Relaxed structures: I4/mcm Nb5Si3(110) on P6/mmm YSi2(11-20)

3 cells of Nb5Si3(110) on 4 of YSi2(11-20), with [1-1-3] along [1-102]; the film is strained by +4.9% and −0.7% in the plane and −1.0% along its normal. The learned potential PET-MAD placed the film on the substrate, for up to three pairs of terminations. DFT then relaxed up to 6 Å on each side of the interface, with the rest of the substrate held and the rest of the film rigid, and the same atoms of each slab alone.

The interface (60 Nb, 84 Si and 24 Y atoms), relaxed in r2SCAN+rVV10:
168
Lattice="7.9507 7.0437 0 -7.9507 7.0437 0 0 0 38.4" pbc="T T F"
Si -5.966 5.827 7.061
Si -1.991 5.827 7.061
Si 1.985 5.827 7.061
Si 5.96 5.827 7.061
Si -5.964 8.275 7.057
Si -1.989 8.275 7.057
Si 1.987 8.275 7.057
Si 5.962 8.275 7.057
Y -3.98 3.533 7.326
Y -0.005 3.533 7.326
Y 3.971 3.533 7.326
Y -0.005 10.577 7.326
Y -0.003 0.005 9.115
Si -1.99 2.324 9.141
Si 1.985 2.324 9.141
Si -1.992 4.73 9.144
Si 1.983 4.73 9.144
Y -3.978 7.049 9.115
Y -0.003 7.049 9.115
Y 3.972 7.049 9.115
Si -1.99 9.368 9.141
Si 1.985 9.368 9.141
Si -1.992 11.773 9.144
Si 1.983 11.773 9.144
Y -3.977 3.525 11.171
Y -0.002 3.525 11.171
Y 3.974 3.525 11.171
Si -5.96 5.884 11.162
Si -1.985 5.884 11.162
Si 1.991 5.884 11.162
Si 5.966 5.884 11.162
Si -5.964 8.21 11.159
Si -1.989 8.21 11.159
Si 1.986 8.21 11.159
Si 5.962 8.21 11.159
Y -0.002 10.569 11.171
Y -3.899 7.063 13.029
Si -1.974 4.646 13.124
Si 1.962 4.621 13.137
Y 7.875 7.021 13.052
Y 0 7.06 13.12
Y 3.968 7.054 13.13
Si -1.985 9.472 13.132
Si 1.975 9.482 13.148
Si -1.956 2.306 13.179
Si -1.986 11.802 13.224
Si 1.973 2.21 13.383
Si 1.992 11.911 13.408
Si -5.946 7.135 14.913
Y 4.053 10.406 15.036
Y -0.082 3.622 15.135
Y 3.982 3.672 15.121
Si -2.073 5.979 15.051
Si 1.953 5.84 15.177
Si 1.983 8.236 15.206
Si 6.061 8.159 15.218
Si -2.053 8.341 15.156
Y -0.01 10.431 15.183
Si 6.081 5.769 15.36
Si 1.972 12.118 16.195
Si 1.953 2.071 16.281
Y -0.065 6.984 16.95
Y 3.969 6.994 16.981
Y -7.788 7.057 17.039
Y -4.091 7.174 16.972
Si -2.126 4.748 17.053
Si -2.396 9.5 17.235
Si -1.642 2.201 17.399
Si 1.973 4.715 17.446
Si 1.895 9.179 17.514
Si -4.304 4.46 17.619
Si -1.299 11.668 17.551
Nb 1.865 2.45 18.842
Nb -0.503 4.268 18.849
Nb 4.37 4.27 18.84
Nb 1.471 11.505 18.829
Nb -0.581 9.473 18.95
Nb 4.283 9.492 18.915
Si -6.076 6.977 19.578
Si -0.808 6.889 19.716
Nb -3.364 5.478 19.815
Si 4.501 6.894 19.751
Nb -0.869 1.327 19.89
Nb -3.372 8.359 19.9
Nb 1.892 5.482 19.983
Nb 1.835 8.361 20.017
Nb -0.945 12.554 19.97
Si -2.136 3.405 20.884
Si 3.179 3.352 20.948
Si -2.126 10.433 20.925
Si 3.103 10.515 20.938
Si 0.558 3.355 20.977
Si 0.493 10.483 21.032
Nb -0.778 5.436 21.914
Nb 4.46 5.438 21.928
Nb -6.134 5.521 21.896
Nb -6.095 8.344 21.908
Nb -0.794 8.368 21.939
Nb 4.455 8.408 21.927
Si -3.477 6.896 22.095
Si 7.166 6.949 22.133
Si 1.825 6.913 22.161
Nb -0.846 2.386 22.986
Nb -3.447 4.409 22.972
Nb 1.861 4.405 23.012
Nb -3.428 9.396 22.978
Nb 1.852 9.43 23.014
Nb -0.861 11.478 23.012
Si 1.838 2.182 24.43
Si -0.813 4.614 24.43
Si 4.488 4.614 24.43
Nb -7.437 6.921 24.43
Nb -4.788 6.919 24.431
Nb -2.137 6.921 24.43
Nb 0.512 6.919 24.431
Nb 3.164 6.921 24.43
Nb 5.812 6.919 24.431
Si -0.812 9.225 24.43
Si 4.489 9.225 24.43
Si 1.838 11.658 24.43
Nb -0.813 2.386 25.872
Nb -3.462 4.41 25.872
Nb 1.839 4.41 25.872
Nb -3.463 9.43 25.872
Nb 1.837 9.43 25.872
Nb -0.811 11.453 25.872
Si -3.462 6.92 26.73
Si 1.839 6.92 26.73
Si 7.139 6.92 26.73
Nb -6.11 5.459 26.933
Nb -0.81 5.459 26.933
Nb 4.491 5.459 26.933
Nb -6.115 8.383 26.93
Nb -0.815 8.383 26.93
Nb 4.486 8.383 26.93
Si -2.137 3.396 27.972
Si 0.512 3.398 27.973
Si 3.163 3.396 27.972
Si -2.138 10.441 27.973
Si 0.513 10.44 27.972
Si 3.162 10.441 27.973
Nb -0.814 1.289 28.878
Nb -3.461 5.506 28.876
Nb 1.839 5.506 28.876
Nb -3.464 8.333 28.878
Nb 1.837 8.333 28.878
Nb -0.811 12.55 28.876
Si -6.118 6.924 29.09
Si -0.817 6.924 29.09
Si 4.483 6.924 29.09
Nb 1.84 2.359 30.085
Nb -0.811 4.444 30.081
Nb 4.489 4.444 30.081
Nb -0.811 9.402 30.085
Nb 4.49 9.403 30.085
Nb 1.839 11.488 30.081
Nb -7.439 6.921 31.299
Nb -4.788 6.92 31.295
Nb -2.138 6.921 31.299
Nb 0.513 6.92 31.295
Nb 3.162 6.921 31.299
Nb 5.813 6.92 31.295
Si -0.813 2.148 31.356
Si -3.463 4.653 31.357
Si 1.838 4.653 31.357
Si -3.463 9.191 31.356
Si 1.837 9.191 31.356
Si -0.813 11.696 31.357

The strained slab of I4/mcm Nb5Si3(110) alone (60 Nb and 36 Si atoms), relaxed in r2SCAN+rVV10:
96
Lattice="7.9507 7.0437 0 -7.9507 7.0437 0 0 0 25.6" pbc="T T F"
Nb 1.837 2.574 6.609
Nb -0.814 4.229 6.61
Nb 4.488 4.229 6.609
Nb -0.811 9.617 6.61
Nb 4.486 9.617 6.61
Nb 1.838 11.273 6.608
Si -6.113 6.923 7.156
Si -0.813 6.923 7.156
Si 4.489 6.923 7.156
Nb -0.813 1.38 7.571
Nb -3.462 5.422 7.571
Nb 1.837 5.422 7.57
Nb -3.463 8.423 7.571
Nb 1.839 8.424 7.571
Nb -0.811 12.466 7.571
Si -2.138 3.401 8.628
Si 0.512 3.401 8.628
Si 3.162 3.401 8.628
Si -2.138 10.445 8.627
Si 0.514 10.445 8.628
Si 3.162 10.445 8.628
Nb -6.112 5.492 9.499
Nb -0.813 5.491 9.499
Nb 4.487 5.491 9.499
Nb -6.115 8.355 9.499
Nb -0.812 8.355 9.499
Nb 4.487 8.355 9.499
Si -3.464 6.923 9.727
Si 1.837 6.923 9.727
Si 7.137 6.923 9.727
Nb -0.813 2.379 10.637
Nb -3.463 4.423 10.637
Nb 1.837 4.423 10.637
Nb -3.463 9.423 10.636
Nb 1.837 9.423 10.637
Nb -0.813 11.466 10.637
Si 1.838 2.185 12.046
Si -0.813 4.617 12.046
Si 4.488 4.617 12.046
Nb -7.438 6.924 12.046
Nb -4.789 6.923 12.048
Nb -2.137 6.924 12.046
Nb 0.512 6.923 12.048
Nb 3.163 6.924 12.046
Nb 5.812 6.923 12.048
Si -0.812 9.229 12.046
Si 4.488 9.229 12.046
Si 1.837 11.661 12.046
Nb -0.813 2.389 13.488
Nb -3.462 4.413 13.488
Nb 1.839 4.413 13.488
Nb -3.463 9.433 13.488
Nb 1.837 9.433 13.488
Nb -0.812 11.457 13.488
Si -3.462 6.923 14.346
Si 1.838 6.923 14.346
Si 7.139 6.923 14.346
Nb -6.111 5.463 14.549
Nb -0.81 5.463 14.549
Nb 4.49 5.463 14.549
Nb -6.115 8.386 14.547
Nb -0.815 8.386 14.547
Nb 4.486 8.386 14.547
Si -2.137 3.399 15.588
Si 0.511 3.401 15.589
Si 3.163 3.399 15.588
Si -2.139 10.445 15.589
Si 0.513 10.443 15.588
Si 3.162 10.445 15.589
Nb -0.814 1.292 16.494
Nb -3.461 5.509 16.493
Nb 1.839 5.509 16.493
Nb -3.464 8.336 16.494
Nb 1.836 8.336 16.494
Nb -0.811 12.553 16.493
Si -6.118 6.927 16.707
Si -0.817 6.927 16.707
Si 4.483 6.927 16.707
Nb 1.839 2.362 17.701
Nb -0.812 4.447 17.697
Nb 4.489 4.447 17.697
Nb -0.811 9.406 17.701
Nb 4.489 9.406 17.701
Nb 1.839 11.491 17.697
Nb -7.439 6.925 18.916
Nb -4.788 6.923 18.911
Nb -2.138 6.925 18.916
Nb 0.512 6.923 18.911
Nb 3.162 6.925 18.916
Nb 5.813 6.923 18.911
Si -0.813 2.151 18.973
Si -3.463 4.656 18.973
Si 1.837 4.656 18.973
Si -3.464 9.195 18.973
Si 1.837 9.195 18.973
Si -0.813 11.7 18.973

The interface (60 Nb, 84 Si and 24 Y atoms), relaxed in r2SCAN+rVV10:
168
Lattice="7.9507 7.0437 0 -7.9507 7.0437 0 0 0 38.4" pbc="T T F"
Si -5.966 5.827 6.908
Si -1.991 5.827 6.908
Si 1.985 5.827 6.908
Si 5.96 5.827 6.908
Si -5.964 8.275 6.905
Si -1.989 8.275 6.905
Si 1.987 8.275 6.905
Si 5.962 8.275 6.905
Y -3.98 3.533 7.174
Y -0.005 3.533 7.174
Y 3.971 3.533 7.174
Y -0.005 10.577 7.174
Y -0.003 0.005 8.963
Si -1.99 2.324 8.989
Si 1.985 2.324 8.989
Si -1.992 4.73 8.992
Si 1.983 4.73 8.992
Y -3.978 7.049 8.963
Y -0.003 7.049 8.963
Y 3.972 7.049 8.963
Si -1.99 9.368 8.989
Si 1.985 9.368 8.989
Si -1.992 11.773 8.992
Si 1.983 11.773 8.992
Y -3.977 3.525 11.019
Y -0.002 3.525 11.019
Y 3.974 3.525 11.019
Si -5.96 5.884 11.01
Si -1.985 5.884 11.01
Si 1.991 5.884 11.01
Si 5.966 5.884 11.01
Si -5.964 8.21 11.007
Si -1.989 8.21 11.007
Si 1.986 8.21 11.007
Si 5.962 8.21 11.007
Y -0.002 10.569 11.019
Y -0.008 0.068 12.964
Si -2.03 2.415 12.987
Si 1.993 4.634 12.975
Y -3.988 7.087 13.006
Y 0.019 7.114 12.956
Y 3.979 7.056 12.966
Si 2.048 9.44 12.999
Si -1.983 11.618 12.957
Si 1.982 2.274 13.087
Si -2.025 4.766 13.087
Si -1.982 9.27 13.118
Si 2.022 11.8 13.078
Y -0.061 3.637 14.892
Si 6.044 5.92 14.884
Si 1.956 6.005 14.893
Y 0.065 10.647 14.879
Y 3.99 3.562 14.967
Si -5.994 6.163 15.043
Si -1.932 6.21 15.019
Si 5.925 8.313 15.016
Si 2.06 8.41 15.092
Y -3.959 3.661 15.171
Si -5.974 8.538 15.412
Si -1.965 8.559 15.492
Y 4.016 6.764 16.688
Si 1.854 4.637 16.784
Si -1.799 11.651 16.817
Y -0.157 0.213 16.953
Si -1.805 2.671 17.048
Si -1.702 5.095 17.03
Y 0.208 7.257 16.976
Si 1.742 11.932 16.953
Y -3.978 6.957 17.079
Si 1.887 2.181 17.792
Si -1.733 9.254 17.835
Si 3.847 9.281 17.932
Nb 0 4.081 18.848
Nb 0 11.143 18.875
Nb 2.663 4.271 19.116
Si 1.433 8.879 19.144
Si -3.962 8.979 19.144
Nb -2.668 11.318 19.138
Si -1.389 1.776 19.223
Nb -2.677 4.126 19.174
Si -6.552 6.376 19.198
Si -1.389 6.386 19.202
Nb 2.673 11.182 19.182
Si 3.976 6.477 19.427
Nb 1.283 1.631 20.398
Nb 1.323 6.65 20.44
Nb -1.302 8.663 20.438
Nb -3.975 6.641 20.457
Nb 6.633 6.615 20.474
Nb 3.993 8.718 20.535
Si 1.215 4.131 21.324
Si -1.206 11.159 21.338
Si -3.976 4.156 21.457
Nb -1.285 2.741 21.624
Nb -1.309 5.547 21.641
Nb -3.97 9.756 21.604
Nb 1.292 9.765 21.613
Nb 1.324 12.585 21.637
Nb 3.976 5.554 21.742
Si -5.308 7.663 22.541
Si 0.012 0.615 22.556
Si -2.639 7.661 22.552
Si 0.005 7.653 22.556
Si 2.62 7.655 22.576
Si 5.337 7.658 22.579
Nb 1.342 2.684 23.581
Nb -3.97 5.609 23.61
Nb 1.315 5.58 23.586
Nb -1.326 9.725 23.586
Nb 3.979 9.714 23.61
Nb -1.308 12.626 23.591
Si -1.346 4.132 23.818
Si 3.983 4.101 23.834
Si 1.35 11.172 23.815
Nb -6.62 6.641 24.65
Nb -1.319 6.641 24.65
Nb 3.981 6.641 24.65
Nb -1.319 1.622 24.65
Nb -3.97 8.666 24.65
Nb 1.331 8.666 24.65
Si 1.33 1.826 26.09
Nb -2.646 4.131 26.092
Nb 0.006 4.133 26.09
Nb 2.655 4.131 26.092
Si -3.97 6.437 26.09
Si 1.331 6.438 26.09
Si 6.631 6.438 26.09
Si -1.32 8.87 26.09
Si 3.98 8.87 26.09
Nb -2.645 11.176 26.09
Nb 0.004 11.175 26.092
Nb 2.656 11.176 26.09
Nb -1.316 1.649 27.48
Nb -6.616 6.612 27.48
Nb -1.316 6.612 27.48
Nb 3.985 6.612 27.48
Nb -3.966 8.692 27.48
Nb 1.335 8.692 27.48
Si -1.32 4.13 28.359
Si 3.981 4.13 28.359
Si 1.33 11.174 28.359
Nb 1.335 2.712 28.631
Nb -3.968 5.554 28.63
Nb 1.333 5.554 28.63
Nb -1.315 9.755 28.631
Nb 3.986 9.755 28.631
Nb -1.317 12.598 28.63
Si 0.007 0.609 29.49
Si -5.293 7.653 29.491
Si -2.643 7.653 29.49
Si 0.007 7.653 29.491
Si 2.657 7.653 29.49
Si 5.308 7.653 29.491
Nb -1.317 2.634 30.525
Nb -1.32 5.629 30.521
Nb 3.98 5.629 30.521
Nb -3.967 9.678 30.525
Nb 1.334 9.678 30.525
Nb 1.33 12.672 30.521
Si -3.966 4.132 30.976
Si 1.335 4.132 30.976
Si -1.315 11.176 30.976
Nb 1.329 1.436 31.509
Nb -3.97 6.822 31.508
Nb 1.331 6.822 31.508
Nb 6.631 6.822 31.508
Nb -1.321 8.479 31.509
Nb 3.979 8.479 31.509

The strained slab of I4/mcm Nb5Si3(110) alone (60 Nb and 36 Si atoms), relaxed in r2SCAN+rVV10:
96
Lattice="7.9507 7.0437 0 -7.9507 7.0437 0 0 0 25.6" pbc="T T F"
Si -1.299 1.883 6.622
Si -6.599 6.401 6.621
Si -1.299 6.401 6.621
Si 4.002 6.401 6.621
Si -3.949 8.927 6.622
Si 1.352 8.927 6.622
Nb -2.645 4.141 6.69
Nb 0.048 4.142 6.69
Nb 2.656 4.141 6.69
Nb -2.602 11.186 6.69
Nb 0.005 11.185 6.69
Nb 2.698 11.186 6.69
Nb 1.352 1.674 7.876
Nb -3.949 6.609 7.876
Nb 1.352 6.609 7.876
Nb 6.652 6.609 7.876
Nb -1.298 8.718 7.876
Nb 4.002 8.718 7.876
Si -3.949 4.142 8.928
Si 1.352 4.142 8.928
Si -1.298 11.185 8.928
Nb -1.298 2.744 9.1
Nb -1.299 5.54 9.099
Nb 4.002 5.54 9.099
Nb -3.948 9.787 9.1
Nb 1.352 9.787 9.1
Nb 1.352 12.584 9.099
Si 0.027 0.62 9.99
Si -5.274 7.664 9.99
Si -2.624 7.663 9.99
Si 0.027 7.664 9.99
Si 2.677 7.663 9.99
Si 5.327 7.664 9.99
Nb 1.352 2.651 11.058
Nb -3.949 5.632 11.058
Nb 1.351 5.632 11.058
Nb -1.298 9.695 11.058
Nb 4.002 9.695 11.058
Nb -1.299 12.676 11.058
Si -1.299 4.142 11.278
Si 4.001 4.142 11.278
Si 1.351 11.185 11.278
Nb -1.298 1.632 12.105
Nb -6.599 6.651 12.105
Nb -1.298 6.651 12.105
Nb 4.002 6.651 12.105
Nb -3.948 8.676 12.105
Nb 1.352 8.676 12.105
Si 1.351 1.836 13.546
Nb -2.625 4.141 13.547
Nb 0.027 4.143 13.545
Nb 2.676 4.141 13.547
Si -3.949 6.447 13.545
Si 1.352 6.447 13.545
Si 6.652 6.448 13.545
Si -1.299 8.88 13.546
Si 4.001 8.88 13.546
Nb -2.623 11.186 13.545
Nb 0.026 11.185 13.547
Nb 2.677 11.186 13.545
Nb -1.294 1.659 14.934
Nb -6.595 6.622 14.935
Nb -1.295 6.622 14.935
Nb 4.006 6.622 14.935
Nb -3.945 8.702 14.934
Nb 1.356 8.702 14.934
Si -1.299 4.14 15.814
Si 4.002 4.14 15.814
Si 1.352 11.184 15.814
Nb 1.357 2.722 16.086
Nb -3.946 5.564 16.084
Nb 1.354 5.564 16.084
Nb -1.294 9.765 16.086
Nb 4.007 9.765 16.086
Nb -1.296 12.608 16.084
Si 0.028 0.619 16.945
Si -5.272 7.663 16.946
Si -2.622 7.663 16.945
Si 0.029 7.663 16.946
Si 2.678 7.663 16.945
Si 5.329 7.663 16.946
Nb -1.295 2.644 17.98
Nb -1.299 5.639 17.976
Nb 4.002 5.639 17.976
Nb -3.946 9.688 17.98
Nb 1.355 9.688 17.98
Nb 1.351 12.682 17.976
Si -3.944 4.142 18.431
Si 1.356 4.142 18.431
Si -1.294 11.186 18.431
Nb 1.35 1.446 18.964
Nb -3.949 6.832 18.963
Nb 1.352 6.832 18.963
Nb 6.652 6.832 18.963
Nb -1.3 8.489 18.964
Nb 4.001 8.489 18.964

The interface (60 Nb, 84 Si and 24 Y atoms), relaxed in r2SCAN+rVV10:
168
Lattice="7.9507 7.0437 0 -7.9507 7.0437 0 0 0 38.4" pbc="T T F"
Si -5.966 5.827 6.757
Si -1.991 5.827 6.757
Si 1.985 5.827 6.757
Si 5.96 5.827 6.757
Si -5.964 8.275 6.753
Si -1.989 8.275 6.753
Si 1.987 8.275 6.753
Si 5.962 8.275 6.753
Y -3.98 3.533 7.022
Y -0.005 3.533 7.022
Y 3.971 3.533 7.022
Y -0.005 10.577 7.022
Y -0.003 0.005 8.812
Si -1.99 2.324 8.837
Si 1.985 2.324 8.837
Si -1.992 4.73 8.841
Si 1.983 4.73 8.841
Y -3.978 7.049 8.812
Y -0.003 7.049 8.812
Y 3.972 7.049 8.812
Si -1.99 9.368 8.837
Si 1.985 9.368 8.837
Si -1.992 11.773 8.841
Si 1.983 11.773 8.841
Y -3.977 3.525 10.868
Y -0.002 3.525 10.868
Y 3.974 3.525 10.868
Si -5.96 5.884 10.859
Si -1.985 5.884 10.859
Si 1.991 5.884 10.859
Si 5.966 5.884 10.859
Si -5.964 8.21 10.856
Si -1.989 8.21 10.856
Si 1.986 8.21 10.856
Si 5.962 8.21 10.856
Y -0.002 10.569 10.868
Si 1.995 2.384 12.848
Y -3.979 7.059 12.816
Y -0.001 7.058 12.815
Si 1.974 9.43 12.846
Si -1.991 9.463 12.793
Y 0.009 0.056 12.862
Si -1.992 4.639 12.883
Si 1.976 4.721 12.883
Y 3.96 7.101 12.862
Si -1.993 11.824 12.93
Si 1.99 11.767 12.884
Si -1.991 2.268 12.989
Y 4 3.544 14.732
Y -0.036 10.587 14.728
Y -3.999 3.55 14.844
Y 0.012 3.544 14.849
Si -1.993 8.252 14.774
Si -1.992 5.819 14.933
Si -5.998 5.908 14.903
Si 2.016 5.908 14.9
Si -5.951 8.349 14.912
Si 1.963 8.35 14.907
Si 5.957 6.054 14.976
Si 5.953 8.433 15.252
Y -3.987 7.044 16.598
Y 0.003 7.031 16.596
Si 2.125 4.28 16.881
Y -7.77 7.153 16.894
Y 3.771 7.164 16.896
Si -1.987 9.314 16.89
Si 1.827 11.314 16.88
Si -2 11.727 16.932
Si -2.005 4.579 17.167
Si -1.995 2.127 17.516
Si 2.107 2.069 17.842
Si 1.826 9.11 17.851
Si -5.886 5.524 18.808
Si 1.865 5.53 18.81
Si 4.71 5.409 18.904
Si -0.781 12.453 18.906
Si -3.343 5.543 18.95
Si -0.682 5.547 18.951
Nb 5.941 7.619 19.75
Nb 3.237 3.43 19.83
Nb -2.011 3.472 19.837
Nb -4.697 7.614 19.807
Nb 0.668 7.614 19.811
Nb 0.687 10.472 19.834
Si 0.622 2 19.874
Si -2.013 9.04 19.919
Si 3.306 9.043 19.874
Nb -7.313 6.532 20.831
Nb 3.29 6.532 20.833
Nb -4.673 4.488 20.902
Nb 0.648 4.489 20.901
Nb -2.014 6.569 20.933
Nb -2.013 11.51 20.936
Nb -0.689 2.006 22.257
Nb 1.955 2.009 22.259
Si -2.014 4.321 22.305
Si 3.283 4.319 22.294
Si -4.681 6.74 22.292
Si 0.653 6.739 22.293
Si 5.937 6.743 22.267
Nb -3.342 9.047 22.286
Nb -0.686 9.047 22.287
Nb 4.612 9.049 22.258
Nb 1.968 9.053 22.26
Si 0.639 11.364 22.295
Nb -4.66 4.505 23.726
Nb 0.631 4.504 23.726
Nb -7.319 6.556 23.703
Nb -2.014 6.561 23.729
Nb 3.292 6.556 23.703
Nb -2.015 11.554 23.729
Si 0.636 2.008 24.578
Si -2.014 9.052 24.578
Si 3.286 9.052 24.578
Nb -2.015 3.455 24.783
Nb 3.286 3.455 24.783
Nb -4.665 7.605 24.783
Nb 0.636 7.605 24.783
Nb 5.936 7.605 24.783
Nb 0.635 10.499 24.783
Si -5.99 5.529 25.79
Si -3.34 5.531 25.789
Si -0.689 5.529 25.79
Si 1.961 5.531 25.789
Si 4.611 5.529 25.79
Si -0.689 12.574 25.789
Nb 0.637 3.454 26.795
Nb -7.315 7.606 26.795
Nb -2.015 7.606 26.795
Nb 3.286 7.605 26.795
Nb -2.014 10.498 26.795
Nb 3.287 10.498 26.795
Si -2.022 2.008 26.997
Si -4.673 9.052 26.997
Si 0.628 9.052 26.997
Nb -2.017 4.522 27.869
Nb 3.284 4.522 27.869
Nb -4.667 6.537 27.871
Nb 0.633 6.537 27.871
Nb 5.934 6.538 27.871
Nb 0.633 11.566 27.869
Nb -0.695 2.008 29.302
Nb 1.957 2.008 29.303
Si -4.675 4.303 29.279
Si 0.626 4.303 29.279
Si -7.321 6.754 29.277
Si -2.021 6.754 29.277
Si 3.28 6.754 29.277
Nb -3.345 9.051 29.302
Nb -0.693 9.052 29.303
Nb 1.955 9.051 29.302
Nb 4.607 9.052 29.303
Si -2.024 11.347 29.279
Nb -2.012 4.518 30.673
Nb 3.288 4.518 30.673
Nb -4.665 6.544 30.669
Nb 0.635 6.544 30.669
Nb 5.936 6.544 30.669
Nb 0.638 11.561 30.673
Nb 0.636 0.643 31.635
Nb 0.636 3.367 31.631
Nb -2.014 7.687 31.635
Nb 3.286 7.687 31.635
Nb -2.015 10.411 31.631
Nb 3.286 10.411 31.631
Si -2.016 2.007 31.681
Si -4.666 9.051 31.681
Si 0.635 9.051 31.681

The strained slab of I4/mcm Nb5Si3(110) alone (60 Nb and 36 Si atoms), relaxed in r2SCAN+rVV10:
96
Lattice="7.9507 7.0437 0 -7.9507 7.0437 0 0 0 25.92" pbc="T T F"
Si -5.999 5.558 6.525
Si -3.351 5.556 6.525
Si -0.699 5.558 6.525
Si 1.949 5.556 6.525
Si 4.602 5.557 6.525
Si -0.701 12.6 6.525
Nb -2.025 3.512 7.547
Nb 3.276 3.512 7.547
Nb -4.674 7.602 7.548
Nb 0.626 7.602 7.548
Nb 5.926 7.602 7.548
Nb 0.626 10.556 7.547
Si 0.633 2.035 7.636
Si -2.021 9.078 7.636
Si 3.284 9.078 7.636
Nb -4.674 4.535 8.563
Nb 0.626 4.535 8.563
Nb -7.324 6.578 8.563
Nb -2.024 6.578 8.563
Nb 3.277 6.579 8.563
Nb -2.024 11.578 8.563
Nb -0.704 2.035 9.981
Nb 1.96 2.035 9.982
Si -2.022 4.356 9.99
Si 3.278 4.356 9.99
Si -4.673 6.757 9.99
Si 0.628 6.757 9.99
Si 5.928 6.757 9.99
Nb -3.355 9.079 9.982
Nb -0.691 9.078 9.982
Nb 1.946 9.079 9.981
Nb 4.61 9.079 9.982
Si 0.627 11.4 9.99
Nb -4.673 4.531 11.428
Nb 0.627 4.531 11.428
Nb -7.323 6.582 11.427
Nb -2.023 6.582 11.427
Nb 3.278 6.582 11.427
Nb -2.023 11.575 11.428
Si 0.627 2.035 12.28
Si -2.023 9.079 12.28
Si 3.277 9.079 12.28
Nb -2.024 3.482 12.485
Nb 3.277 3.482 12.485
Nb -4.674 7.632 12.485
Nb 0.627 7.632 12.485
Nb 5.927 7.632 12.485
Nb 0.626 10.526 12.485
Si -5.999 5.556 13.492
Si -3.348 5.557 13.49
Si -0.698 5.556 13.492
Si 1.952 5.557 13.49
Si 4.602 5.556 13.492
Si -0.698 12.601 13.49
Nb 0.627 0.589 14.497
Nb 0.628 3.481 14.497
Nb -2.023 7.632 14.497
Nb 3.277 7.632 14.497
Nb -2.023 10.525 14.497
Nb 3.278 10.525 14.497
Si -2.031 2.035 14.699
Si -4.681 9.079 14.699
Si 0.619 9.079 14.699
Nb -2.026 4.549 15.571
Nb 3.275 4.549 15.571
Nb -4.676 6.564 15.573
Nb 0.624 6.564 15.573
Nb 5.925 6.564 15.573
Nb 0.625 11.592 15.571
Nb -0.704 2.034 17.004
Nb 1.948 2.035 17.005
Si -4.684 4.33 16.98
Si 0.617 4.33 16.98
Si -7.33 6.781 16.979
Si -2.03 6.781 16.979
Si 3.271 6.781 16.979
Nb -3.354 9.078 17.004
Nb -0.702 9.078 17.005
Nb 1.946 9.078 17.004
Nb 4.598 9.078 17.005
Si -2.033 11.373 16.98
Nb -2.021 4.545 18.375
Nb 3.28 4.545 18.375
Nb -4.674 6.571 18.371
Nb 0.626 6.571 18.371
Nb 5.927 6.571 18.371
Nb 0.629 11.588 18.375
Nb 0.627 0.67 19.337
Nb 0.627 3.394 19.333
Nb -2.023 7.714 19.337
Nb 3.278 7.714 19.337
Nb -2.023 10.437 19.333
Nb 3.277 10.437 19.333
Si -2.024 2.034 19.383
Si -4.675 9.078 19.383
Si 0.626 9.078 19.383
